Relaxed structures from a DFT study of these cases, among others:
- HfCl4 adsorbed on a full inhibitor layer of aniline (bound by aniline + OH* → C6H6N* + H2O; 3.6 per nm²) on wurtzite CoO(0001) with 5.7 bridging OH per nm² (a model of cobalt's native oxide)
- the reaction HfCl4 → HfCl3* + Cl* at a full inhibitor layer of aniline (bound by aniline + OH* → C6H6N* + H2O; 3.6 per nm²) on wurtzite CoO(0001) with 5.7 bridging OH per nm² (a model of cobalt's native oxide)
- the reaction O-H* + HfCl4 → O-HfCl3* + HCl at a full inhibitor layer of aniline (bound by aniline + OH* → C6H6N* + H2O; 3.6 per nm²) on wurtzite CoO(0001) with 5.7 bridging OH per nm² (a model of cobalt's native oxide)
- the reaction HfCl4 → HfCl4* (between the inhibitors) at a full inhibitor layer of aniline (bound by aniline + OH* → C6H6N* + H2O; 3.6 per nm²) on wurtzite CoO(0001) with 5.7 bridging OH per nm² (a model of cobalt's native oxide)
- the reaction [C6H5N]H* + HfCl4 → [C6H5N]HfCl3* + HCl at a full inhibitor layer of aniline (bound by aniline + OH* → C6H6N* + H2O; 3.6 per nm²) on wurtzite CoO(0001) with 5.7 bridging OH per nm² (a model of cobalt's native oxide)
- HfCl4 adsorbed on a full inhibitor layer of aniline (bound by aniline + OH* → C6H6N* + H2O; 3.6 per nm²), less one molecule per cell, on wurtzite CoO(0001) with 5.7 bridging OH per nm² (a model of cobalt's native oxide)
- the reaction HfCl4 → HfCl3* + Cl* at a full inhibitor layer of aniline (bound by aniline + OH* → C6H6N* + H2O; 3.6 per nm²), less one molecule per cell, on wurtzite CoO(0001) with 5.7 bridging OH per nm² (a model of cobalt's native oxide)
- the reaction O-H* + HfCl4 → O-HfCl3* + HCl at a full inhibitor layer of aniline (bound by aniline + OH* → C6H6N* + H2O; 3.6 per nm²), less one molecule per cell, on wurtzite CoO(0001) with 5.7 bridging OH per nm² (a model of cobalt's native oxide)

They can include metastable forms and reference structures, such as a clean host or a free molecule. Learned potentials proposed many of the starting structures, and made any amorphous part.

A slab (C24Co48H36N4O52), relaxed in r2SCAN+rVV10 with the first 40 atoms held:
164
Lattice="12.7368 0 0 -6.3684 11.0304 0 0 0 27.5" pbc="T T F"
H 1.754 0.906 6
H 8.122 0.905 6.001
H 0.161 3.662 6
H 6.529 3.664 6.001
H -1.429 6.42 6.001
H 4.937 6.42 6
H -3.023 9.176 6.001
H 3.343 9.177 6.001
O 1.616 0.841 6.953
O 7.983 0.842 6.953
O 4.662 0.851 7.036
O 11.029 0.853 7.035
O 0.023 3.599 6.952
O 3.07 3.609 7.035
O 6.391 3.6 6.953
O 9.437 3.61 7.036
O -1.568 6.356 6.953
O 1.477 6.366 7.035
O 4.799 6.357 6.953
O 7.845 6.368 7.035
O -3.161 9.113 6.953
O -0.115 9.124 7.035
O 3.206 9.114 6.953
O 6.253 9.125 7.036
Co -0.131 1.685 7.573
Co 6.237 1.686 7.574
Co -1.722 4.443 7.574
Co 4.645 4.444 7.574
Co -3.314 7.199 7.574
Co 3.053 7.201 7.574
Co -4.906 9.958 7.574
Co 1.461 9.959 7.574
Co 3.227 1.888 7.74
Co 9.595 1.89 7.74
Co 1.635 4.645 7.739
Co 8.002 4.647 7.74
Co 0.044 7.403 7.741
Co 6.411 7.405 7.739
Co -1.549 10.16 7.74
Co 4.818 10.162 7.739
O -0.047 1.912 9.486
O -3.142 7.399 9.515
O 3.216 7.369 9.493
O -4.841 10.129 9.536
O 1.53 10.069 9.526
O 6.323 1.833 9.554
O -1.728 4.575 9.55
O 4.681 4.586 9.574
O 3.199 1.813 9.717
O 9.411 1.863 9.657
O 1.6 4.558 9.667
O 7.865 4.626 9.68
O -0.052 7.301 9.686
O 6.346 7.366 9.713
O -1.563 10.127 9.7
O 4.854 10.117 9.656
Co 11.073 0.984 10.14
Co 3.18 9.223 10.092
Co 1.501 0.951 10.158
Co -0.086 3.73 10.163
Co 6.27 3.659 10.247
Co 1.628 6.443 10.173
Co 8.014 6.49 10.247
Co -3.229 9.238 10.17
Co 7.874 0.859 10.277
Co -1.663 6.383 10.293
Co 4.728 6.42 10.264
Co 4.8 0.922 10.426
Co 3.145 3.648 10.411
Co 9.429 3.677 10.383
Co -0.002 9.15 10.365
Co 6.386 9.211 10.422
O 11.04 0.981 12.024
O 3.397 9.176 11.978
O 1.359 1.047 12.09
O -0.011 3.791 12.095
O 1.799 6.425 12.084
O -3.281 9.332 12.096
O 7.935 0.616 12.189
O 6.277 3.679 12.208
O 8.234 6.634 12.182
O 9.236 3.665 12.321
O -1.594 6.27 12.275
O 4.764 6.413 12.26
O -0.049 9.006 12.326
O 4.857 0.937 12.428
O 3.009 3.604 12.43
O 6.386 9.171 12.443
Co -0.219 1.946 12.702
Co -1.748 4.388 12.755
Co 4.656 4.552 12.798
Co 0.106 7.091 12.834
Co 6.474 7.253 12.78
Co 3.243 7.461 12.842
Co 1.7 9.831 12.779
Co 4.771 10.236 12.843
Co 3.063 1.693 12.88
Co 6.58 1.818 12.884
Co 7.782 4.824 12.853
Co -2.918 7.574 12.85
Co -4.799 10.28 12.871
Co 1.444 4.707 12.965
Co -1.658 10.055 12.974
Co 9.487 1.649 13.241
O -1.563 2.755 14.019
O 2.506 0.359 14.205
O 2.363 8.609 14.227
O 10.21 0.064 14.308
N 6.865 5.852 14.344
N -1.964 8.631 14.414
N 7.757 2.187 14.469
N 0.748 5.99 14.461
H 5.726 3.429 14.631
H 1.649 6.436 14.633
H 7.952 3.16 14.704
H -1.048 8.248 14.66
H 3.287 10.5 14.828
H 0.246 10.845 14.839
H 7.41 6.54 14.859
H 1.765 8.363 14.938
H 2.961 0.015 14.981
H -1.469 2.62 14.967
C 5.137 4.255 15.022
H -1.527 4.693 15.107
C 5.724 5.539 15.085
H -3.624 6.858 15.412
C 7.766 1.445 15.648
C -2.697 8.755 15.632
C 7.16 0.181 15.709
H 3.527 2.98 15.661
C 3.95 3.979 15.72
C 0.074 5.996 15.695
C -1.113 5.288 15.912
C 5.095 6.51 15.887
H 5.525 7.506 15.942
C -3.595 7.759 16.017
H -1.804 10.615 16.236
C 3.347 4.946 16.501
C -2.538 9.854 16.485
C 3.95 6.205 16.599
H 1.472 7.339 16.634
C 8.407 1.91 16.809
H 8.875 2.89 16.785
C 0.554 6.775 16.762
H 0.351 9.477 16.883
C 0.852 10.439 16.861
H 2.433 4.735 17.04
C -1.764 5.335 17.136
H 3.511 6.967 17.233
C -4.345 7.865 17.18
H -2.685 4.777 17.266
H 7.712 7.066 17.458
C -3.287 9.965 17.652
C 8.464 1.138 17.957
C -0.105 6.829 17.982
C -4.205 8.98 17.998
C 1.511 10.905 17.994
C -1.27 6.1 18.186
H -3.148 10.829 18.292
H 8.973 1.526 18.833
H 0.298 7.446 18.777
H -4.792 9.073 18.903
H 1.55 10.305 18.895
H -1.791 6.142 19.133

A slab (C24Cl4Co48H36HfN4O52), relaxed in r2SCAN+rVV10 with the first 40 atoms held:
169
Lattice="12.7368 0 0 -6.3684 11.0304 0 0 0 27.5" pbc="T T F"
H 1.754 0.906 6
H 8.122 0.905 6.001
H 0.161 3.662 6
H 6.529 3.664 6.001
H -1.429 6.42 6.001
H 4.937 6.42 6
H -3.023 9.176 6.001
H 3.343 9.177 6.001
O 1.616 0.841 6.953
O 7.983 0.842 6.953
O 4.662 0.851 7.036
O 11.029 0.853 7.035
O 0.023 3.599 6.952
O 3.07 3.609 7.035
O 6.391 3.6 6.953
O 9.437 3.61 7.036
O -1.568 6.356 6.953
O 1.477 6.366 7.035
O 4.799 6.357 6.953
O 7.845 6.368 7.035
O -3.161 9.113 6.953
O -0.115 9.124 7.035
O 3.206 9.114 6.953
O 6.253 9.125 7.036
Co -0.131 1.685 7.573
Co 6.237 1.686 7.574
Co -1.722 4.443 7.574
Co 4.645 4.444 7.574
Co -3.314 7.199 7.574
Co 3.053 7.201 7.574
Co -4.906 9.958 7.574
Co 1.461 9.959 7.574
Co 3.227 1.888 7.74
Co 9.595 1.89 7.74
Co 1.635 4.645 7.739
Co 8.002 4.647 7.74
Co 0.044 7.403 7.741
Co 6.411 7.405 7.739
Co -1.549 10.16 7.74
Co 4.818 10.162 7.739
O 6.352 1.849 9.527
O -0.076 1.862 9.523
O 3.215 7.343 9.497
O -3.162 7.432 9.5
O -4.841 10.109 9.517
O 1.529 10.082 9.54
O -1.725 4.598 9.551
O 4.689 4.563 9.551
O 3.191 1.81 9.694
O 9.517 1.87 9.692
O 1.544 4.525 9.665
O 7.922 4.613 9.689
O -0.011 7.339 9.681
O 6.367 7.341 9.692
O -1.577 10.111 9.691
O 4.793 10.141 9.694
Co 3.158 9.175 10.125
Co 1.515 0.921 10.15
Co 7.913 0.903 10.207
Co -0.123 3.69 10.199
Co 6.299 3.672 10.216
Co -1.658 6.438 10.222
Co 1.624 6.404 10.189
Co 4.751 6.395 10.223
Co -3.241 9.249 10.223
Co 8.037 6.485 10.255
Co 4.808 0.923 10.368
Co 11.107 0.968 10.357
Co 3.132 3.649 10.375
Co 9.473 3.685 10.43
Co -0.025 9.173 10.38
Co 6.377 9.194 10.357
O 8.044 0.744 12.144
O 1.442 0.922 12.073
O -0.2 3.761 12.142
O 1.772 6.349 12.088
O 3.233 9.066 12.059
O -3.293 9.345 12.131
O 6.335 3.701 12.166
O 4.841 6.359 12.189
O -1.588 6.479 12.169
O 8.247 6.61 12.183
O 4.912 0.939 12.3
O 11.055 0.974 12.315
O 6.355 9.13 12.333
O 3.016 3.626 12.358
O 9.316 3.684 12.424
O -0.061 9.06 12.374
Co 1.616 9.924 12.534
Co 4.673 4.514 12.73
Co -1.791 4.671 12.698
Co 6.549 1.832 12.809
Co -0.06 1.922 12.757
Co 0.128 7.139 12.827
Co 6.491 7.232 12.798
Co 4.73 10.104 12.782
Co 3.091 1.734 12.851
Co 7.795 4.834 12.9
Co 3.275 7.277 12.853
Co -2.995 7.646 12.935
Co -4.831 10.223 12.99
Co 1.38 4.635 13.057
Co 9.42 1.769 13.24
Co -1.694 10.108 13.164
O 3.145 0.18 14.047
N 7.644 2.224 14.437
H 5.566 3.569 14.434
H -1.335 4.081 14.401
N 6.899 5.903 14.386
N 0.578 5.969 14.434
N -2.018 8.498 14.48
Cl 1.079 2.638 14.635
O 3.901 10.077 14.574
H 1.144 10.596 14.629
H 7.658 3.209 14.702
O 2.952 7.815 14.677
H -1.136 8.022 14.678
H 3.47 9.101 14.706
H 1.361 6.502 14.823
H 7.517 6.536 14.891
H 2.936 0.217 14.986
O 10.49 1.63 15.02
C 5.106 4.369 15.017
C -1.402 4.795 15.239
C 5.828 5.565 15.217
Cl -5.773 10.108 15.318
C -0.326 5.675 15.45
H 3.385 7.318 15.382
H 10.684 2.438 15.514
C 7.404 0.086 15.582
C 7.458 1.488 15.611
H 3.483 3.111 15.642
H -3.624 6.834 15.746
C 3.998 4.049 15.809
C -2.644 8.72 15.751
Hf 11.225 0.021 16.033
H 9.568 3.864 16.049
H -1.675 10.597 16.143
C -2.338 4.538 16.239
C 5.406 6.408 16.26
C -3.513 7.77 16.283
H 5.933 7.341 16.435
C -2.388 9.867 16.51
C -0.211 6.249 16.726
H 0.832 9.294 16.671
C 0.855 10.375 16.738
C 3.58 4.904 16.813
C 7.316 2.113 16.861
H 7.335 3.198 16.912
H 0.624 6.917 16.92
C 4.314 6.07 17.048
H 2.719 4.656 17.421
C -2.202 5.117 17.491
C -4.14 7.965 17.508
Cl -0.698 1.593 17.667
C -1.124 5.964 17.728
Cl 3.997 9.568 17.662
C -3.021 10.072 17.729
H 4.021 6.744 17.845
H 7.936 7.2 17.901
C 7.127 1.366 18.016
C 0.711 11.008 17.967
C -3.912 9.128 18.23
H 9.819 4.9 18.274
H -2.814 10.977 18.29
H -1 6.419 18.704
H 0.574 10.428 18.871
H 7.02 1.878 18.966
H -4.417 9.297 19.173

A slab (C24Cl4Co48H36HfN4O52), relaxed in r2SCAN+rVV10 with the first 40 atoms held:
169
Lattice="12.7368 0 0 -6.3684 11.0304 0 0 0 27.5" pbc="T T F"
H 1.754 0.906 6
H 8.122 0.905 6.001
H 0.161 3.662 6
H 6.529 3.664 6.001
H -1.429 6.42 6.001
H 4.937 6.42 6
H -3.023 9.176 6.001
H 3.343 9.177 6.001
O 1.616 0.841 6.953
O 7.983 0.842 6.953
O 4.662 0.851 7.036
O 11.029 0.853 7.035
O 0.023 3.599 6.952
O 3.07 3.609 7.035
O 6.391 3.6 6.953
O 9.437 3.61 7.036
O -1.568 6.356 6.953
O 1.477 6.366 7.035
O 4.799 6.357 6.953
O 7.845 6.368 7.035
O -3.161 9.113 6.953
O -0.115 9.124 7.035
O 3.206 9.114 6.953
O 6.253 9.125 7.036
Co -0.131 1.685 7.573
Co 6.237 1.686 7.574
Co -1.722 4.443 7.574
Co 4.645 4.444 7.574
Co -3.314 7.199 7.574
Co 3.053 7.201 7.574
Co -4.906 9.958 7.574
Co 1.461 9.959 7.574
Co 3.227 1.888 7.74
Co 9.595 1.89 7.74
Co 1.635 4.645 7.739
Co 8.002 4.647 7.74
Co 0.044 7.403 7.741
Co 6.411 7.405 7.739
Co -1.549 10.16 7.74
Co 4.818 10.162 7.739
O 6.326 1.829 9.541
O -0.085 1.871 9.516
O -1.701 4.625 9.542
O 4.696 4.558 9.55
O 3.231 7.345 9.494
O -3.144 7.408 9.489
O -4.862 10.1 9.523
O 1.537 10.102 9.546
O 3.188 1.804 9.692
O 9.508 1.855 9.7
O 1.537 4.535 9.664
O 7.888 4.608 9.679
O 0.009 7.386 9.691
O 6.38 7.371 9.697
O -1.532 10.122 9.698
O 4.812 10.125 9.689
Co 1.506 0.925 10.134
Co 3.158 9.194 10.111
Co -3.216 9.251 10.127
Co 7.89 0.903 10.245
Co 6.288 3.642 10.239
Co -0.121 3.689 10.21
Co 1.63 6.418 10.168
Co 4.777 6.394 10.192
Co -1.622 6.461 10.235
Co 8.039 6.483 10.234
Co 11.116 0.941 10.339
Co 9.48 3.707 10.348
Co 4.786 0.921 10.41
Co 3.124 3.645 10.354
Co 6.368 9.2 10.428
Co 0.016 9.206 10.459
O 1.392 0.913 12.046
O 3.242 9.051 12.021
O -3.288 9.276 12.025
O 1.771 6.359 12.077
O 7.926 0.804 12.199
O 6.303 3.627 12.191
O -0.207 3.746 12.152
O 4.905 6.324 12.162
O -1.54 6.521 12.177
O 8.236 6.544 12.158
O 11.069 0.918 12.291
O 3.007 3.617 12.324
O 9.333 3.734 12.334
O 4.785 0.916 12.359
O 6.305 9.1 12.433
O 0.018 9.144 12.464
Co 4.666 4.496 12.693
Co -1.773 4.714 12.713
Co 3.332 7.262 12.703
Co -0.084 1.904 12.797
Co 0.17 7.205 12.844
Co 6.527 7.205 12.847
Co 1.729 10.005 12.842
Co -4.827 10.17 12.819
Co 9.421 1.84 12.916
Co 7.766 4.766 12.872
Co -3.047 7.607 12.903
Co 2.994 1.753 12.962
Co 6.41 1.77 12.986
Co 1.376 4.644 13.026
Co 4.637 10.079 12.983
Co -1.75 10.08 13.111
O 2.939 0.019 14.022
H 5.11 3.864 14.377
H -1.299 4.029 14.376
N 6.955 5.887 14.401
N 0.595 5.961 14.436
O 3.029 10.206 14.366
N -2.134 8.427 14.451
Cl 1.194 2.659 14.623
N 7.044 2.402 14.699
O 3.18 7.612 14.701
H -1.219 8.028 14.659
O 10.056 1.845 14.775
H 6.989 3.415 14.755
H 3.119 8.608 14.791
H 7.72 6.348 14.894
H 1.377 6.421 14.903
H 2.794 0.066 14.974
C -1.512 4.892 15.034
C 4.91 4.704 15.068
Cl 6.015 10.681 15.113
H -4.7 8.417 15.22
H 10.103 2.635 15.327
C 5.919 5.658 15.312
C -0.43 5.741 15.351
H 3.777 7.301 15.399
H 0.916 10.874 15.42
H 9.248 4.215 15.579
C -2.656 8.878 15.68
H 3.132 3.736 15.768
Hf 10.114 0.14 15.936
C -2.645 4.844 15.851
C 7.236 1.931 15.962
C 3.866 4.505 15.971
C -4.02 8.819 15.969
C 7.411 0.549 16.238
H -0.75 9.511 16.421
C 5.837 6.382 16.513
C -0.475 6.406 16.586
C -1.809 9.445 16.641
H 6.603 7.118 16.733
H 7.132 3.872 16.899
H 0.369 7.027 16.875
C -2.703 5.576 17.025
C 7.243 2.807 17.075
C 3.796 5.244 17.141
C -4.518 9.303 17.174
C 4.804 6.167 17.414
C -1.587 6.318 17.407
Cl 3.725 9.231 17.406
H 7.152 9.271 17.364
C 7.427 0.085 17.564
Cl 10.693 1.692 17.705
H 9.157 5.531 17.658
H 1.108 10.049 17.747
H 2.989 5.08 17.845
C -2.302 9.927 17.842
C -3.664 9.855 18.12
H 4.782 6.739 18.332
H -1.599 6.862 18.343
C 7.309 2.331 18.367
C 7.39 0.962 18.631
H -1.619 10.377 18.555
H -4.061 10.246 19.049
H 7.29 3.037 19.189
H 7.437 0.596 19.648

A slab (C24Cl3Co48H35HfN4O52), relaxed in r2SCAN+rVV10 with the first 40 atoms held:
167
Lattice="12.7368 0 0 -6.3684 11.0304 0 0 0 27.5" pbc="T T F"
H 1.754 0.906 6
H 8.122 0.905 6.001
H 0.161 3.662 6
H 6.529 3.664 6.001
H -1.429 6.42 6.001
H 4.937 6.42 6
H -3.023 9.176 6.001
H 3.343 9.177 6.001
O 1.616 0.841 6.953
O 7.983 0.842 6.953
O 4.662 0.851 7.036
O 11.029 0.853 7.035
O 0.023 3.599 6.952
O 3.07 3.609 7.035
O 6.391 3.6 6.953
O 9.437 3.61 7.036
O -1.568 6.356 6.953
O 1.477 6.366 7.035
O 4.799 6.357 6.953
O 7.845 6.368 7.035
O -3.161 9.113 6.953
O -0.115 9.124 7.035
O 3.206 9.114 6.953
O 6.253 9.125 7.036
Co -0.131 1.685 7.573
Co 6.237 1.686 7.574
Co -1.722 4.443 7.574
Co 4.645 4.444 7.574
Co -3.314 7.199 7.574
Co 3.053 7.201 7.574
Co -4.906 9.958 7.574
Co 1.461 9.959 7.574
Co 3.227 1.888 7.74
Co 9.595 1.89 7.74
Co 1.635 4.645 7.739
Co 8.002 4.647 7.74
Co 0.044 7.403 7.741
Co 6.411 7.405 7.739
Co -1.549 10.16 7.74
Co 4.818 10.162 7.739
O -0.046 1.876 9.503
O 6.332 1.86 9.523
O -1.68 4.582 9.541
O 3.232 7.287 9.498
O -3.18 7.38 9.528
O 1.495 10.041 9.531
O -4.8 10.171 9.521
O 9.431 1.874 9.644
O 4.683 4.582 9.565
O 3.203 1.815 9.713
O 1.571 4.53 9.681
O 7.882 4.666 9.677
O -0.055 7.335 9.702
O 6.343 7.372 9.708
O -1.529 10.096 9.704
O 4.757 10.124 9.668
Co 3.116 9.139 10.055
Co 7.878 0.859 10.186
Co 1.513 0.971 10.218
Co 11.071 1.011 10.181
Co -0.1 3.679 10.24
Co 6.292 3.682 10.218
Co 1.598 6.421 10.173
Co -3.208 9.231 10.157
Co 9.458 3.706 10.342
Co -1.667 6.388 10.292
Co 4.766 6.386 10.296
Co 7.988 6.507 10.333
Co 6.387 9.241 10.284
Co 4.82 0.907 10.373
Co 3.151 3.65 10.401
Co -0.003 9.146 10.489
O 3.202 8.978 11.972
O 7.961 0.64 12.083
O 10.963 0.973 12.081
O 1.736 6.409 12.091
O -3.261 9.312 12.076
O 1.402 1.103 12.161
O -0.078 3.653 12.172
O 6.302 3.691 12.161
O 9.242 3.661 12.235
O 4.918 0.92 12.331
O -1.654 6.259 12.255
O 4.884 6.38 12.297
O 8.057 6.664 12.295
O 6.364 9.365 12.264
O 3.078 3.635 12.431
O 0.009 9.015 12.495
Co 4.624 10.167 12.495
Co 3.161 1.729 12.804
Co 6.596 1.841 12.773
Co 3.271 7.275 12.827
Co -3.016 7.565 12.844
Co 1.716 9.923 12.841
Co -4.752 10.306 12.836
Co -0.226 1.838 12.946
Co -1.799 4.38 12.851
Co 4.748 4.547 12.909
Co 1.427 4.632 12.855
Co 7.813 4.782 12.863
Co 0.051 7.042 12.908
Co 6.413 7.497 12.89
Co -1.685 10.06 13.143
Co 9.366 1.647 13.195
O 10.949 2.676 14.027
O 3.07 0.14 14.06
O 3.342 10.538 14.102
N 7.753 2.12 14.408
N 0.523 5.721 14.381
N -2.025 8.405 14.449
H 5.604 3.291 14.486
H -1.082 8.034 14.587
H 7.959 3.083 14.678
N 7.374 5.296 14.709
O 5.833 8.172 14.714
H 1.386 6.019 14.834
H 5.505 0.75 14.868
H -2.1 6.043 14.915
H 2.887 0.108 15.005
H 11.065 2.747 14.981
H -4.576 8.973 15.045
Cl -0.025 0.3 15.105
C 5.266 4.145 15.078
H 7.964 6.013 15.126
Cl 2.919 7.658 15.131
H 5.768 7.404 15.317
Hf 4.519 9.637 15.297
C -0.244 5.058 15.367
C 6.266 5.102 15.454
C -1.615 5.292 15.528
C 7.418 1.42 15.59
H 3.429 3.173 15.588
C 6.204 0.733 15.704
C -2.598 8.455 15.727
C 4.114 3.973 15.863
C -3.948 8.779 15.91
H 1.415 3.898 16.064
C 0.364 4.116 16.21
C -2.337 4.638 16.525
H 9.212 1.964 16.625
H 9.343 4.848 16.643
C 6.01 5.853 16.635
C 8.26 1.451 16.708
H -0.792 7.896 16.754
C 5.828 0.134 16.899
C -1.84 8.155 16.872
C 3.869 4.759 16.971
H 6.779 6.534 16.993
H -1.501 10.671 16.972
C -0.354 3.466 17.2
C -4.504 8.845 17.182
H 7.19 9.126 17.295
C -1.713 3.73 17.369
C 4.845 5.685 17.357
H 2.968 4.64 17.558
Cl 4.273 9.797 17.638
H 0.142 2.741 17.835
C 7.885 0.848 17.899
C 6.667 0.186 18.005
C -2.404 8.196 18.136
H 10.462 3.233 18.151
H 4.692 6.281 18.25
C -3.74 8.553 18.306
H 8.556 0.886 18.749
H 0.002 10.752 18.938
H -1.792 7.954 18.997
H -4.178 8.598 19.295

A slab (C24Co48H36N4O52), relaxed in r2SCAN+rVV10 with the first 40 atoms held:
164
Lattice="12.7368 0 0 -6.3684 11.0304 0 0 0 27.5" pbc="T T F"
H 1.754 0.906 6
H 8.122 0.905 6.001
H 0.161 3.662 6
H 6.529 3.664 6.001
H -1.429 6.42 6.001
H 4.937 6.42 6
H -3.023 9.176 6.001
H 3.343 9.177 6.001
O 1.616 0.841 6.953
O 7.983 0.842 6.953
O 4.662 0.851 7.036
O 11.029 0.853 7.035
O 0.023 3.599 6.952
O 3.07 3.609 7.035
O 6.391 3.6 6.953
O 9.437 3.61 7.036
O -1.568 6.356 6.953
O 1.477 6.366 7.035
O 4.799 6.357 6.953
O 7.845 6.368 7.035
O -3.161 9.113 6.953
O -0.115 9.124 7.035
O 3.206 9.114 6.953
O 6.253 9.125 7.036
Co -0.131 1.685 7.573
Co 6.237 1.686 7.574
Co -1.722 4.443 7.574
Co 4.645 4.444 7.574
Co -3.314 7.199 7.574
Co 3.053 7.201 7.574
Co -4.906 9.958 7.574
Co 1.461 9.959 7.574
Co 3.227 1.888 7.74
Co 9.595 1.89 7.74
Co 1.635 4.645 7.739
Co 8.002 4.647 7.74
Co 0.044 7.403 7.741
Co 6.411 7.405 7.739
Co -1.549 10.16 7.74
Co 4.818 10.162 7.739
O -0.053 1.839 9.539
O 6.379 1.872 9.497
O -1.683 4.594 9.546
O -3.138 7.41 9.513
O 3.208 7.353 9.486
O 1.504 10.065 9.531
O 4.667 4.532 9.553
O -4.82 10.126 9.562
O 3.114 1.808 9.711
O 9.542 1.838 9.673
O 1.561 4.583 9.677
O 7.914 4.62 9.665
O -0.054 7.355 9.711
O 6.327 7.395 9.67
O -1.568 10.116 9.703
O 4.815 10.09 9.674
Co 3.152 9.2 10.107
Co 7.928 0.889 10.17
Co 4.805 0.967 10.244
Co -0.091 3.676 10.189
Co 6.308 3.68 10.197
Co 4.75 6.395 10.173
Co 1.613 6.467 10.195
Co 7.984 6.511 10.176
Co -3.228 9.224 10.239
Co 1.477 0.901 10.306
Co 11.119 0.902 10.332
Co -1.661 6.401 10.301
Co 3.103 3.645 10.38
Co 9.484 3.672 10.355
Co -0.012 9.184 10.437
Co 6.385 9.209 10.446
O 3.169 9.095 12.009
O 7.954 0.752 12.071
O -0.002 3.72 12.13
O 6.349 3.674 12.147
O 4.85 6.266 12.102
O 1.754 6.536 12.119
O 8.046 6.617 12.083
O 4.939 1.104 12.179
O -3.144 9.24 12.181
O 11.064 0.78 12.254
O 1.425 0.977 12.309
O 9.296 3.646 12.282
O -1.631 6.272 12.279
O 2.968 3.648 12.432
O 6.456 9.205 12.397
O -0.052 9.128 12.482
Co 4.696 4.466 12.596
Co 3.361 7.36 12.746
Co 3.154 1.757 12.809
Co -0.214 1.896 12.795
Co -1.726 4.389 12.784
Co 7.82 4.812 12.794
Co 0.025 7.179 12.849
Co 1.681 10.024 12.815
Co -1.611 10.276 12.82
Co 6.607 1.872 12.862
Co 1.422 4.796 12.929
Co -3.13 7.423 12.884
Co 6.381 7.216 13.014
Co 4.696 9.973 13.009
Co -4.692 10.175 13.055
Co 9.437 1.661 13.199
O 3.419 0.203 14.032
O 4.702 8.08 14.046
O -1.597 2.779 14.096
O 3.085 10.738 14.124
N 7.796 2.27 14.441
H 5.262 3.843 14.426
N 7.132 5.791 14.432
N 0.541 5.942 14.398
H 8.036 3.254 14.563
H 7.235 8.46 14.612
H 7.945 6.316 14.766
N -2.983 7.611 14.835
H -0.209 5.477 14.908
H 3.33 0.171 14.991
H 4.532 7.993 14.991
H -1.518 2.791 15.054
H 2.951 10.652 15.072
H 6.124 0.324 15.197
H -2.096 7.335 15.246
H 0.424 8.498 15.217
C -4.846 9.11 15.186
C 1.416 6.588 15.33
C 5.535 4.22 15.419
C 6.521 5.209 15.542
C -3.54 8.64 15.522
H 6.303 10.5 15.57
C 7.67 1.728 15.722
H 2.628 4.851 15.655
C 1.253 7.943 15.653
C -5.415 10.217 15.824
C 2.487 5.898 15.903
C 6.758 0.699 16
H 4.277 2.776 16.371
C 5.004 3.568 16.521
C 2.137 8.579 16.517
H 9.133 3.036 16.595
C -2.889 9.317 16.581
C 8.44 2.222 16.79
C 6.916 5.551 16.85
C 3.369 6.535 16.767
H 1.98 9.621 16.767
C -4.708 10.919 16.793
H -1.914 8.958 16.898
H 7.671 6.321 16.979
C 3.201 7.88 17.075
H 4.191 5.979 17.196
C -3.453 10.43 17.181
C 6.607 0.215 17.292
H 1.235 0.761 17.272
H -0.481 10.459 17.482
H 3.89 8.377 17.748
C 5.428 3.9 17.803
C 6.382 4.903 17.954
H -2.904 10.939 17.966
C 8.286 1.731 18.075
C 7.367 0.721 18.341
H 5.032 3.379 18.665
H 8.881 2.149 18.88
H 6.724 5.177 18.945
H 7.242 0.338 19.346
